Relaxed structures from a DFT study of these cases:
- Ta in place of one Pd atom in the top plane of the Pd(100) surface
- Ta in place of one Pd atom 1.9 Å below the Pd(100) surface
- Ta in place of one Pd atom 3.9 Å below the Pd(100) surface

They can include metastable forms, forms that only their symmetry keeps from distorting, and reference structures, such as a clean host or a free molecule. Many lattices were held, and may come from another functional. Learned potentials proposed many of the starting structures, and made any amorphous part.

A slab (47 Pd and 1 Ta atoms), relaxed in rev-vdW-DF2 with the first 16 atoms held:
48
Lattice="7.8173 0 0 0 7.8173 0 0 0 23.3" pbc="T T F"
Pd 0 0 5.5
Pd 3.909 0 5.5
Pd 1.954 1.954 5.5
Pd 5.863 1.954 5.5
Pd 0 3.909 5.5
Pd 3.909 3.909 5.5
Pd 1.954 5.863 5.5
Pd 5.863 5.863 5.5
Pd 1.954 0 7.454
Pd 5.863 0 7.454
Pd 0 1.954 7.454
Pd 3.909 1.954 7.454
Pd 1.954 3.909 7.454
Pd 5.863 3.909 7.454
Pd 0 5.863 7.454
Pd 3.909 5.863 7.454
Pd 3.911 0 9.398
Pd 7.815 0 9.398
Pd 1.954 1.957 9.398
Pd 5.863 1.961 9.408
Pd 3.915 3.909 9.409
Pd 7.812 3.909 9.409
Pd 1.954 5.861 9.398
Pd 5.863 5.857 9.408
Pd 1.954 0.001 11.335
Pd 5.863 0 11.36
Pd 3.915 1.96 11.362
Pd 7.81 1.96 11.362
Pd 1.954 3.909 11.36
Pd 5.863 3.91 11.409
Pd 3.915 5.858 11.362
Pd 7.811 5.858 11.362
Pd 0.004 0 13.322
Pd 3.904 0 13.322
Pd 1.954 1.95 13.319
Pd 1.954 5.868 13.32
Pd 5.863 1.947 13.369
Pd 0.007 3.909 13.367
Pd 3.901 3.909 13.367
Pd 5.862 5.871 13.369
Ta 1.954 0.001 15.052
Pd 5.862 0 15.312
Pd 0.111 1.843 15.34
Pd 3.797 1.844 15.34
Pd 1.953 3.908 15.31
Pd 5.863 3.91 15.26
Pd 0.112 5.975 15.341
Pd 3.795 5.974 15.341

A slab (47 Pd and 1 Ta atoms), relaxed in rev-vdW-DF2 with the first 16 atoms held:
48
Lattice="7.8173 0 0 0 7.8173 0 0 0 23.3" pbc="T T F"
Pd 0 0 5.5
Pd 3.909 0 5.5
Pd 1.954 1.954 5.5
Pd 5.863 1.954 5.5
Pd 0 3.909 5.5
Pd 3.909 3.909 5.5
Pd 1.954 5.863 5.5
Pd 5.863 5.863 5.5
Pd 1.954 0 7.454
Pd 5.863 0 7.454
Pd 0 1.954 7.454
Pd 3.909 1.954 7.454
Pd 1.954 3.909 7.454
Pd 5.863 3.909 7.454
Pd 0 5.863 7.454
Pd 3.909 5.863 7.454
Pd 0 0 9.393
Pd 3.908 0 9.404
Pd 1.949 1.95 9.411
Pd 5.868 1.95 9.411
Pd 0 3.909 9.404
Pd 3.908 3.909 9.423
Pd 1.949 5.868 9.411
Pd 5.868 5.868 9.411
Pd 1.923 0.001 11.392
Pd 5.892 0.002 11.391
Pd 0 1.926 11.392
Pd 3.908 1.94 11.367
Pd 1.939 3.91 11.367
Pd 5.878 3.91 11.367
Pd -0.001 5.895 11.392
Pd 3.908 5.879 11.366
Pd 3.908 0.001 13.332
Pd 1.927 1.929 13.325
Pd 5.889 1.929 13.325
Pd 0 3.91 13.333
Pd 3.908 3.91 13.278
Pd 1.928 5.891 13.323
Pd 5.889 5.891 13.324
Ta 0 0.001 13.388
Pd 3.908 1.974 15.232
Pd 1.973 3.91 15.232
Pd 5.843 3.91 15.232
Pd 3.908 5.845 15.232
Pd 1.933 0.001 15.262
Pd 5.884 0 15.263
Pd -0.001 1.934 15.263
Pd 0 5.885 15.262

A slab (47 Pd and 1 Ta atoms), relaxed in rev-vdW-DF2 with the first 16 atoms held:
48
Lattice="7.8173 0 0 0 7.8173 0 0 0 23.3" pbc="T T F"
Pd 0 0 5.5
Pd 3.909 0 5.5
Pd 1.954 1.954 5.5
Pd 5.863 1.954 5.5
Pd 0 3.909 5.5
Pd 3.909 3.909 5.5
Pd 1.954 5.863 5.5
Pd 5.863 5.863 5.5
Pd 1.954 0 7.454
Pd 5.863 0 7.454
Pd 0 1.954 7.454
Pd 3.909 1.954 7.454
Pd 1.954 3.909 7.454
Pd 5.863 3.909 7.454
Pd 0 5.863 7.454
Pd 3.909 5.863 7.454
Pd 0.022 0.001 9.424
Pd 3.886 0.001 9.424
Pd 1.954 1.932 9.423
Pd 5.863 1.952 9.412
Pd 0.002 3.909 9.413
Pd 3.907 3.909 9.413
Pd 1.954 5.886 9.423
Pd 5.863 5.866 9.412
Ta 1.954 0.001 11.376
Pd 5.863 0.001 11.361
Pd 0.029 1.927 11.364
Pd 3.88 1.927 11.365
Pd 1.954 3.909 11.361
Pd 5.863 3.91 11.371
Pd 0.029 5.892 11.364
Pd 3.88 5.892 11.364
Pd 0.024 0.001 13.305
Pd 3.885 0.001 13.305
Pd 1.955 1.931 13.305
Pd 5.863 1.941 13.307
Pd 0.014 3.909 13.308
Pd 3.895 3.909 13.308
Pd 1.954 5.888 13.305
Pd 5.863 5.879 13.307
Pd 3.912 1.957 15.248
Pd 7.814 1.957 15.248
Pd 5.863 3.91 15.218
Pd 3.91 5.862 15.248
Pd 7.815 5.861 15.248
Pd 1.954 0.001 15.278
Pd 5.863 0 15.274
Pd 1.955 3.909 15.273
